Relaxed structures: P4/mmm CoPt(001) on Pnma Ba3GeO(010)

8 cells of CoPt(001) on 1 of Ba3GeO(010), with [1-10] along [001]; the film is strained by +0.4% and −0.7% in the plane and +0.1% along its normal. The learned potential PET-MAD placed the film on the substrate, for up to three pairs of terminations. DFT then relaxed up to 6 Å on each side of the interface, with the rest of the substrate held and the rest of the film rigid, and the same atoms of each slab alone.

The interface (30 Ba, 32 Co, 10 Ge, 10 O and 32 Pt atoms), relaxed in r2SCAN+rVV10:
114
Lattice="7.5074 0 0 0 7.5859 0 0 0 56" pbc="T T F"
O 4.145 3.684 7.595
Ba 5.199 1.669 7.657
Ba 5.694 5.381 7.765
Ba 2.91 3.92 9.735
Ba 0.664 0.147 9.916
Ge 7.208 3.423 9.893
Ge 3.862 7.307 9.992
Ba 5.333 1.646 12.147
Ba 5.843 5.399 12.123
O 0.057 7.572 12.477
O 3.684 3.782 12.572
Ba 1.61 2.164 12.968
Ba 2.143 5.957 12.968
Ge 3.682 0.236 15.241
Ba 4.296 3.687 15.241
Ge 0.071 4.029 15.241
Ba 6.965 7.48 15.241
Ba 1.61 2.164 17.513
Ba 2.143 5.957 17.513
O 0 0 17.916
O 3.754 3.793 17.916
Ba 5.364 1.629 18.318
Ba 5.897 5.422 18.318
Ba 0.542 0.106 20.591
Ge 7.436 3.557 20.591
Ba 3.212 3.899 20.591
Ge 3.825 7.35 20.591
Ba 5.364 1.629 22.863
Ba 5.897 5.422 22.863
O 0 0 23.266
O 3.754 3.793 23.266
Ba 1.61 2.164 23.669
Ba 2.143 5.957 23.669
Ge 3.682 0.236 25.941
Ba 4.296 3.687 25.941
Ge 0.071 4.029 25.941
Ba 6.965 7.48 25.941
Ba 1.61 2.164 28.214
Ba 2.143 5.957 28.214
O 7.419 0.182 28.297
O 3.848 3.979 28.303
Ba 5.494 1.991 28.932
Ba 5.763 5.796 28.932
Ge 0.004 3.882 30.832
Ge 3.774 0.112 30.88
Ba 1.929 2.119 32.737
Ba 1.903 5.76 32.658
Ba 5.487 2.139 32.922
Ba 5.562 5.802 32.944
O 3.785 4.036 33.321
Co 3.465 4.16 35.182
Co 4.183 0.432 35.537
Co 0.558 0.434 35.595
Co 0.528 4.243 35.571
Co 6.351 6.345 35.65
Co 2.169 2.22 35.706
Co 6.395 2.164 35.659
Co 2.211 6.241 35.658
Pt 4.251 2.375 37.217
Pt 4.25 6.1 37.223
Pt 6.124 4.243 37.253
Pt 2.355 4.244 37.449
Pt 2.386 0.441 37.512
Pt 6.095 0.452 37.502
Pt 0.49 6.138 37.544
Pt 0.488 2.347 37.582
Co 4.273 4.247 39.193
Co 0.482 0.445 39.325
Co 4.248 0.449 39.251
Co 2.435 2.367 39.275
Co 6.039 2.402 39.254
Co 0.44 4.253 39.283
Co 2.427 6.116 39.274
Co 6.05 6.089 39.252
Pt 2.362 0.451 41.12
Pt 6.116 0.451 41.12
Pt 0.485 2.348 41.12
Pt 4.239 2.348 41.12
Pt 2.362 4.244 41.12
Pt 6.116 4.244 41.12
Pt 0.485 6.141 41.12
Pt 4.239 6.141 41.12
Co 0.485 0.451 42.978
Co 4.239 0.451 42.978
Co 2.362 2.348 42.978
Co 6.116 2.348 42.978
Co 0.485 4.244 42.978
Co 4.239 4.244 42.978
Co 2.362 6.141 42.978
Co 6.116 6.141 42.978
Pt 2.362 0.451 44.837
Pt 6.116 0.451 44.837
Pt 0.485 2.348 44.837
Pt 4.239 2.348 44.837
Pt 2.362 4.244 44.837
Pt 6.116 4.244 44.837
Pt 0.485 6.141 44.837
Pt 4.239 6.141 44.837
Co 0.485 0.451 46.695
Co 4.239 0.451 46.695
Co 2.362 2.348 46.695
Co 6.116 2.348 46.695
Co 0.485 4.244 46.695
Co 4.239 4.244 46.695
Co 2.362 6.141 46.695
Co 6.116 6.141 46.695
Pt 2.362 0.451 48.554
Pt 6.116 0.451 48.554
Pt 0.485 2.348 48.554
Pt 4.239 2.348 48.554
Pt 2.362 4.244 48.554
Pt 6.116 4.244 48.554
Pt 0.485 6.141 48.554
Pt 4.239 6.141 48.554

The strained slab of P4/mmm CoPt(001) alone (32 Co and 32 Pt atoms), relaxed in r2SCAN+rVV10:
64
Lattice="7.5074 0 0 0 7.5859 0 0 0 26.88" pbc="T T F"
Co 0.463 0.484 6.983
Co 4.216 0.484 6.983
Co 2.34 2.381 6.983
Co 6.093 2.381 6.983
Co 0.463 4.277 6.983
Co 4.216 4.277 6.983
Co 2.34 6.173 6.983
Co 6.093 6.173 6.983
Pt 2.34 0.484 8.799
Pt 6.093 0.484 8.799
Pt 0.463 2.381 8.799
Pt 4.216 2.381 8.799
Pt 2.34 4.277 8.799
Pt 6.093 4.277 8.799
Pt 0.463 6.173 8.799
Pt 4.216 6.173 8.799
Co 0.463 0.484 10.642
Co 4.216 0.484 10.642
Co 2.34 2.381 10.642
Co 6.093 2.381 10.642
Co 0.463 4.277 10.642
Co 4.216 4.277 10.642
Co 2.34 6.173 10.642
Co 6.093 6.173 10.642
Pt 2.34 0.484 12.511
Pt 6.093 0.484 12.511
Pt 0.463 2.381 12.511
Pt 4.216 2.381 12.511
Pt 2.34 4.277 12.511
Pt 6.093 4.277 12.511
Pt 0.463 6.173 12.511
Pt 4.216 6.173 12.511
Co 0.463 0.484 14.369
Co 4.216 0.484 14.369
Co 2.34 2.381 14.369
Co 6.093 2.381 14.369
Co 0.463 4.277 14.369
Co 4.216 4.277 14.369
Co 2.34 6.173 14.369
Co 6.093 6.173 14.369
Pt 2.34 0.484 16.228
Pt 6.093 0.484 16.228
Pt 0.463 2.381 16.228
Pt 4.216 2.381 16.228
Pt 2.34 4.277 16.228
Pt 6.093 4.277 16.228
Pt 0.463 6.173 16.228
Pt 4.216 6.173 16.228
Co 0.463 0.484 18.086
Co 4.216 0.484 18.086
Co 2.34 2.381 18.086
Co 6.093 2.381 18.086
Co 0.463 4.277 18.086
Co 4.216 4.277 18.086
Co 2.34 6.173 18.086
Co 6.093 6.173 18.086
Pt 2.34 0.484 19.945
Pt 6.093 0.484 19.945
Pt 0.463 2.381 19.945
Pt 4.216 2.381 19.945
Pt 2.34 4.277 19.945
Pt 6.093 4.277 19.945
Pt 0.463 6.173 19.945
Pt 4.216 6.173 19.945

The interface (30 Ba, 32 Co, 10 Ge, 10 O and 32 Pt atoms), relaxed in r2SCAN+rVV10:
114
Lattice="7.5074 0 0 0 7.5859 0 0 0 56" pbc="T T F"
O 4.145 3.684 6.835
Ba 5.199 1.669 6.897
Ba 5.694 5.381 7.005
Ba 2.91 3.92 8.975
Ge 7.208 3.423 9.133
Ba 0.664 0.147 9.156
Ge 3.862 7.307 9.232
Ba 5.333 1.646 11.387
Ba 5.843 5.399 11.363
O 0.057 7.572 11.717
O 3.684 3.782 11.812
Ba 1.61 2.164 12.208
Ba 2.143 5.957 12.208
Ge 3.682 0.236 14.48
Ba 4.296 3.687 14.48
Ge 0.071 4.029 14.48
Ba 6.965 7.48 14.48
Ba 1.61 2.164 16.753
Ba 2.143 5.957 16.753
O 0 0 17.155
O 3.754 3.793 17.155
Ba 5.364 1.629 17.558
Ba 5.897 5.422 17.558
Ba 0.542 0.106 19.831
Ge 7.436 3.557 19.831
Ba 3.212 3.899 19.831
Ge 3.825 7.35 19.831
Ba 5.364 1.629 22.103
Ba 5.897 5.422 22.103
O 0 0 22.506
O 3.754 3.793 22.506
Ba 1.61 2.164 22.909
Ba 2.143 5.957 22.909
Ge 3.682 0.236 25.181
Ba 4.296 3.687 25.181
Ge 0.071 4.029 25.181
Ba 6.965 7.48 25.181
Ba 1.61 2.164 27.454
Ba 2.143 5.957 27.454
O 3.773 3.825 27.78
O 7.472 0.029 27.913
Ba 5.368 1.774 28.231
Ba 5.798 5.523 28.165
Ge 0.051 3.674 30.166
Ge 3.605 7.443 30.163
Ba 0.284 0.053 30.53
Ba 3.291 3.969 30.802
O 4.39 3.058 32.661
Ba 6.452 3.961 33.437
Ba 3.699 0.92 33.451
Pt 5.822 1.42 36.144
Pt 0.184 7.107 36.149
Pt 2.052 1.419 36.205
Pt 0.198 3.307 36.247
Pt 3.939 3.32 36.159
Pt 2.061 5.213 36.17
Pt 5.812 5.227 36.238
Pt 3.945 7.091 36.243
Co 0.175 1.395 37.982
Co 3.945 1.436 37.962
Co 2.093 3.333 37.962
Co 5.792 3.301 37.953
Co 0.206 5.23 37.976
Co 3.917 5.187 37.994
Co 2.037 7.093 37.953
Co 5.844 7.13 37.962
Pt 2.063 1.418 39.833
Pt 5.814 1.419 39.84
Pt 0.185 3.315 39.829
Pt 3.94 3.313 39.846
Pt 2.061 5.212 39.849
Pt 5.816 5.211 39.832
Pt 0.185 7.107 39.846
Pt 3.938 7.109 39.827
Co 0.185 1.418 41.673
Co 3.939 1.418 41.673
Co 2.062 3.315 41.673
Co 5.815 3.315 41.673
Co 0.185 5.211 41.673
Co 3.939 5.211 41.673
Co 2.062 7.108 41.673
Co 5.815 7.108 41.673
Pt 2.062 1.418 43.532
Pt 5.815 1.418 43.532
Pt 0.185 3.315 43.532
Pt 3.939 3.315 43.532
Pt 2.062 5.211 43.532
Pt 5.815 5.211 43.532
Pt 0.185 7.108 43.532
Pt 3.939 7.108 43.532
Co 0.185 1.418 45.39
Co 3.939 1.418 45.39
Co 2.062 3.315 45.39
Co 5.815 3.315 45.39
Co 0.185 5.211 45.39
Co 3.939 5.211 45.39
Co 2.062 7.108 45.39
Co 5.815 7.108 45.39
Pt 2.062 1.418 47.249
Pt 5.815 1.418 47.249
Pt 0.185 3.315 47.249
Pt 3.939 3.315 47.249
Pt 2.062 5.211 47.249
Pt 5.815 5.211 47.249
Pt 0.185 7.108 47.249
Pt 3.939 7.108 47.249
Co 0.185 1.418 49.107
Co 3.939 1.418 49.107
Co 2.062 3.315 49.107
Co 5.815 3.315 49.107
Co 0.185 5.211 49.107
Co 3.939 5.211 49.107
Co 2.062 7.108 49.107
Co 5.815 7.108 49.107

The strained slab of P4/mmm CoPt(001) alone (32 Co and 32 Pt atoms), relaxed in r2SCAN+rVV10:
64
Lattice="7.5074 0 0 0 7.5859 0 0 0 26.88" pbc="T T F"
Pt 2.064 1.42 7.022
Pt 5.817 1.42 7.022
Pt 0.187 3.317 7.022
Pt 3.94 3.317 7.022
Pt 2.064 5.213 7.022
Pt 5.817 5.213 7.022
Pt 0.187 7.11 7.022
Pt 3.94 7.11 7.022
Co 0.187 1.42 8.779
Co 3.94 1.42 8.779
Co 2.063 3.317 8.779
Co 5.817 3.317 8.779
Co 0.187 5.213 8.779
Co 3.94 5.213 8.779
Co 2.063 7.11 8.779
Co 5.817 7.11 8.779
Pt 2.063 1.42 10.668
Pt 5.817 1.42 10.668
Pt 0.186 3.317 10.668
Pt 3.94 3.317 10.668
Pt 2.063 5.213 10.668
Pt 5.817 5.213 10.668
Pt 0.186 7.11 10.668
Pt 3.94 7.11 10.668
Co 0.186 1.42 12.511
Co 3.94 1.42 12.511
Co 2.063 3.317 12.511
Co 5.817 3.317 12.511
Co 0.186 5.213 12.511
Co 3.94 5.213 12.511
Co 2.063 7.11 12.511
Co 5.817 7.11 12.511
Pt 2.063 1.42 14.369
Pt 5.817 1.42 14.369
Pt 0.186 3.317 14.369
Pt 3.94 3.317 14.369
Pt 2.063 5.213 14.369
Pt 5.817 5.213 14.369
Pt 0.186 7.11 14.369
Pt 3.94 7.11 14.369
Co 0.186 1.42 16.228
Co 3.94 1.42 16.228
Co 2.063 3.317 16.228
Co 5.817 3.317 16.228
Co 0.186 5.213 16.228
Co 3.94 5.213 16.228
Co 2.063 7.11 16.228
Co 5.817 7.11 16.228
Pt 2.063 1.42 18.086
Pt 5.817 1.42 18.086
Pt 0.186 3.317 18.086
Pt 3.94 3.317 18.086
Pt 2.063 5.213 18.086
Pt 5.817 5.213 18.086
Pt 0.186 7.11 18.086
Pt 3.94 7.11 18.086
Co 0.186 1.42 19.945
Co 3.94 1.42 19.945
Co 2.063 3.317 19.945
Co 5.817 3.317 19.945
Co 0.186 5.213 19.945
Co 3.94 5.213 19.945
Co 2.063 7.11 19.945
Co 5.817 7.11 19.945
